Relaxed structures from a DFT study of interstitial O in amorphous In-Ga oxide (In:Ga = 3:1)

They can include metastable forms and reference structures, such as a clean host or a free molecule. Learned potentials proposed many of the starting structures, and made any amorphous part.

A periodic cell (Ga18In54O109, charge -2), relaxed in r2SCAN:
181
Lattice="13.2593 0 0 0 13.2593 0 0 0 13.2593" pbc="T T T"
In 5.102 10.393 0.07
O 1.7 7.729 0.163
O 9.812 12.396 0.181
In 4.393 1.37 0.322
O 2.111 2.364 0.32
Ga 5.512 4.616 0.439
O 10.876 9.667 0.47
In 3.645 7.107 0.583
In 8.649 10.486 0.612
O 0.263 13.231 0.574
O 11.463 6.704 0.736
O 0.284 4.769 0.827
In 11.777 11.568 0.754
O 7.293 4.01 0.889
O 5.569 6.369 0.938
Ga 1.997 4.079 0.964
O 8.749 6.467 0.973
Ga 1.633 11.944 1.102
O 3.171 13.183 1.25
O 4.805 3.173 1.447
O 10.195 4.289 1.379
O 5.995 0.585 1.528
In 7.162 7.742 1.547
O 0.268 10.647 1.51
O 11.767 2.04 1.626
O 8.711 1.204 1.889
In 10.656 8.16 2.015
Ga 8.478 4.98 2.071
O 4.647 10.623 2.062
In 6.936 2.341 2.19
O 8.815 9.005 2.195
O 7.795 11.539 2.208
In 12.017 5.166 2.303
In 12.968 0.645 2.559
O 2.572 4.651 2.616
O 3.226 7.456 2.628
In 5.869 12.144 2.828
O 11.312 12.478 2.793
In 10.195 2.55 2.898
Ga 2.889 0.307 3.019
O 1.35 12.504 3.011
O 6.103 8.427 3.147
O 0.205 6.501 3.196
In 9.038 12.802 3.17
O 8.4 3.563 3.317
Ga 2.005 6.265 3.345
In 4.04 3.376 3.547
In 4.112 9.119 3.528
O 2.497 1.964 3.594
O 7.678 6.003 3.644
O 10.713 6.499 3.566
O 11.603 9.208 3.621
In 0.11 10.482 3.597
O 11.633 3.809 3.847
O 6.024 2.524 4.019
O 4.303 13.024 4.035
O 1.943 9.57 4.199
O 9.96 1.064 4.447
O 5.03 5.004 4.401
O 7.035 12.903 4.448
O 12.677 1.132 4.554
Ga 6.838 7.559 4.604
In 9.945 9.661 4.801
In 12.375 6.943 4.937
Ga 11.36 12.958 4.924
In 6.938 4.272 4.995
O 9.59 11.714 4.953
Ga 12.598 2.937 5.119
O 8.52 8.23 5.054
O 4.601 10.391 5.111
O 2.35 6.21 5.163
In 9.275 6.21 5.221
O 12.641 11.614 5.191
O 1.1 3.327 5.345
O 5.087 7.74 5.396
Ga 4.167 6.167 5.491
In 5.848 1.119 5.583
Ga 2.291 1.981 5.681
O 4.092 2.393 5.737
In 3.418 11.969 5.656
O 2.005 0.218 5.977
O 8.82 4.061 5.978
O 13.122 8.569 5.973
Ga 1.608 9.105 5.954
In 9.481 2.048 6.202
O 12.922 5.347 6.239
In 7.779 11.954 6.195
O 7.206 6.291 6.258
O 10.799 6.877 6.464
O 11.452 2.879 6.574
O 1.881 10.875 6.741
O 11.315 0.026 6.833
O 7.714 0.778 6.756
In 1.574 4.82 6.807
O 5.031 12.806 6.794
O 6.376 3.198 6.873
In 5.076 9.364 6.869
O 10.303 9.823 6.888
O 7.097 10.098 6.863
In 0.381 12.528 6.854
O 3.9 5.343 7.137
O 2.932 8.474 7.095
O 2.324 2.885 7.599
In 11.424 4.937 7.598
In 4.446 3.369 7.658
In 11.738 8.507 7.766
Ga 6.947 6.806 8.018
In 10.871 11.591 8.088
In 7.907 3.705 8.239
O 8.754 11.883 8.22
O 9.523 2.017 8.328
In 11.682 1.622 8.418
O 5.402 7.831 8.35
In 8.554 9.675 8.374
O 12.921 11.282 8.379
O 9.551 4.882 8.489
In 3.373 6.919 8.515
O 4.333 10.532 8.53
Ga 4.639 12.38 8.524
O 0.352 0.72 8.555
O 0.381 8.682 8.619
O 1.594 5.816 8.656
In 2.052 9.979 8.686
In 8.092 0.613 8.941
O 8.378 7.636 8.913
O 12.237 3.556 9.028
O 6.697 5.28 9.04
O 11.645 6.652 9.098
O 3.038 12.939 9.173
In 2.166 1.614 9.33
O 10.612 9.682 9.424
O 4.272 2.504 9.546
O 6.003 13.178 9.543
O 11.169 13.11 9.728
O 7.184 2.441 9.841
In 0.338 7.058 9.816
In 9.712 6.247 9.955
O 2.888 8.446 10.036
O 7.006 9.854 9.962
O 4.09 5.772 10.132
In 13.202 12.323 10.2
In 4.947 8.996 10.327
O 1.564 10.831 10.533
Ga 5.511 1.567 10.59
Ga 5.859 5.709 10.637
O 1.596 3.035 10.755
In 12.887 3.9 10.901
In 6.794 11.676 10.915
O 8.321 13.109 10.908
In 2.756 4.641 11.095
O 6.227 7.424 11.077
O 1.305 0.309 11.233
O 0.81 5.629 11.304
O 4.787 10.973 11.266
In 3.023 12.261 11.276
In 10.128 12.252 11.347
In 7.946 8.522 11.395
In 11.177 9.319 11.546
O 4.117 0.738 11.649
O 8.674 5.217 11.556
O 13.043 8.276 11.566
O 9.86 7.539 11.66
O 9.142 10.304 11.702
In 7.737 3.358 11.837
O 12.023 11.373 11.785
O 5.793 4.365 11.867
O 12.531 2.154 12.014
In 1.926 9.252 12.014
O 11.295 4.77 12.054
O 6.391 1.72 12.319
O 9.215 2.039 12.454
O 4.075 8.717 12.55
Ga 0.828 1.398 12.647
Ga 9.968 5.924 12.867
In 0.037 6.625 13.015
O 2.554 11.053 13.029
O 6.837 11.827 12.976
In 10.947 2.877 13.14
O 3.246 5.043 13.123
In 7.936 0.417 13.24
O 7 9.141 13.235

A periodic cell (Ga18In54O109, charge -2), relaxed in HSE06:
181
Lattice="13.2593 0 0 0 13.2593 0 0 0 13.2593" pbc="T T T"
O 1.676 7.736 0.126
In 5.114 10.37 0.065
O 9.816 12.392 0.159
In 4.417 1.365 0.322
O 2.067 2.382 0.323
Ga 5.553 4.609 0.442
O 10.9 9.672 0.461
In 3.612 7.096 0.575
In 8.639 10.491 0.596
O 0.247 13.233 0.571
O 11.438 6.721 0.741
In 11.777 11.56 0.739
O 7.294 3.976 0.92
Ga 1.973 4.099 0.946
O 0.271 4.815 0.852
O 5.54 6.362 0.922
O 8.701 6.408 0.941
Ga 1.629 11.974 1.103
O 3.171 13.216 1.255
O 4.792 3.178 1.417
O 10.204 4.276 1.437
O 6.001 0.591 1.535
In 7.148 7.725 1.5
O 0.267 10.683 1.528
O 11.745 2.025 1.641
O 8.72 1.185 1.9
In 10.664 8.188 2.018
Ga 8.482 4.954 2.084
O 8.798 8.959 2.079
O 4.692 10.61 2.054
In 6.96 2.318 2.215
O 7.822 11.532 2.214
In 12.007 5.188 2.317
In 12.933 0.621 2.551
O 2.587 4.662 2.592
O 3.202 7.473 2.615
In 5.892 12.143 2.807
O 11.295 12.471 2.776
In 10.209 2.553 2.931
Ga 2.898 0.326 3.025
O 1.35 12.552 2.998
O 6.101 8.37 3.124
O 0.214 6.479 3.237
In 9.072 12.788 3.161
O 8.401 3.531 3.331
Ga 2.015 6.256 3.354
In 4.066 3.404 3.504
In 4.131 9.106 3.512
O 2.575 1.981 3.641
O 10.743 6.528 3.579
O 11.575 9.274 3.591
In 0.106 10.486 3.596
O 7.701 5.973 3.659
O 11.66 3.812 3.855
O 6.014 2.519 4.021
O 4.302 12.985 4.023
O 1.921 9.58 4.203
O 5.04 4.985 4.429
O 7.03 12.877 4.444
O 9.953 1.06 4.471
O 12.657 1.129 4.534
Ga 6.855 7.548 4.593
In 9.987 9.669 4.847
Ga 11.363 12.964 4.948
In 6.95 4.262 5.008
In 12.399 6.887 4.976
O 8.548 8.244 4.983
O 9.599 11.712 4.959
Ga 12.607 2.918 5.124
O 4.556 10.357 5.113
O 2.372 6.173 5.165
In 9.284 6.226 5.21
O 12.657 11.626 5.18
O 1.102 3.3 5.384
O 5.102 7.73 5.394
Ga 4.181 6.16 5.511
In 5.827 1.068 5.552
In 3.406 11.956 5.648
Ga 2.327 1.976 5.696
O 4.135 2.335 5.81
O 2.002 0.211 5.971
O 8.841 4.082 5.958
O 13.113 8.546 5.968
Ga 1.597 9.11 5.954
In 9.458 2.08 6.196
In 7.798 11.96 6.186
O 12.941 5.338 6.307
O 7.235 6.329 6.253
O 10.805 6.854 6.462
O 11.45 2.865 6.572
O 7.683 0.782 6.744
In 1.592 4.806 6.833
O 1.879 10.87 6.756
O 5.01 12.771 6.787
O 6.402 3.268 6.896
In 5.077 9.366 6.86
O 10.322 9.815 6.908
O 7.103 10.113 6.86
In 0.388 12.528 6.863
O 11.359 13.258 6.851
O 2.916 8.468 7.097
O 3.904 5.341 7.156
O 2.344 2.9 7.612
In 11.412 4.909 7.611
In 4.469 3.363 7.666
In 11.732 8.485 7.763
Ga 6.947 6.823 8.01
In 10.893 11.581 8.114
O 8.78 11.894 8.188
O 9.516 1.997 8.302
In 7.902 3.718 8.268
O 5.399 7.842 8.333
In 11.679 1.604 8.408
In 8.551 9.703 8.378
O 12.941 11.296 8.396
O 9.544 4.881 8.489
In 3.375 6.926 8.52
O 4.338 10.525 8.531
Ga 4.631 12.377 8.521
O 0.359 0.73 8.555
O 0.364 8.672 8.618
O 1.601 5.831 8.677
In 2.037 9.961 8.689
In 8.087 0.608 8.92
O 8.374 7.666 8.896
O 12.184 3.533 9.053
O 6.717 5.317 9.058
O 11.617 6.653 9.091
O 3.052 12.955 9.196
In 2.169 1.625 9.327
O 10.601 9.701 9.429
O 4.29 2.477 9.53
O 6.005 13.17 9.538
O 11.181 13.104 9.734
O 7.198 2.435 9.837
In 0.301 7.053 9.81
In 9.677 6.267 9.931
O 2.91 8.458 10.032
O 7.016 9.89 9.964
O 4.082 5.759 10.129
In 13.21 12.326 10.209
In 4.953 9.032 10.289
O 1.58 10.826 10.533
Ga 5.514 1.554 10.587
Ga 5.847 5.732 10.64
O 1.579 3.063 10.719
In 12.849 3.881 10.911
In 6.784 11.699 10.928
O 8.335 13.096 10.875
O 6.213 7.459 11.047
In 2.686 4.696 11.07
O 1.299 0.313 11.24
O 0.738 5.626 11.295
O 4.791 10.971 11.283
In 10.128 12.237 11.336
In 3.021 12.271 11.281
In 7.931 8.545 11.385
O 8.69 5.198 11.523
O 13.007 8.262 11.55
In 11.168 9.317 11.548
O 9.827 7.542 11.642
O 4.135 0.725 11.667
O 9.146 10.295 11.713
In 7.744 3.352 11.819
O 12.018 11.371 11.775
O 5.836 4.394 11.876
O 12.517 2.166 12.043
In 1.951 9.268 12.017
O 11.283 4.755 12.103
O 6.407 1.715 12.305
O 9.21 2.054 12.475
O 4.053 8.721 12.578
Ga 0.81 1.398 12.656
Ga 9.948 5.935 12.847
In 0.007 6.64 13.01
O 2.537 11.08 13.027
O 6.858 11.843 12.977
O 3.179 5.072 13.085
In 7.961 0.427 13.238
In 10.936 2.882 13.173
O 6.977 9.146 13.212
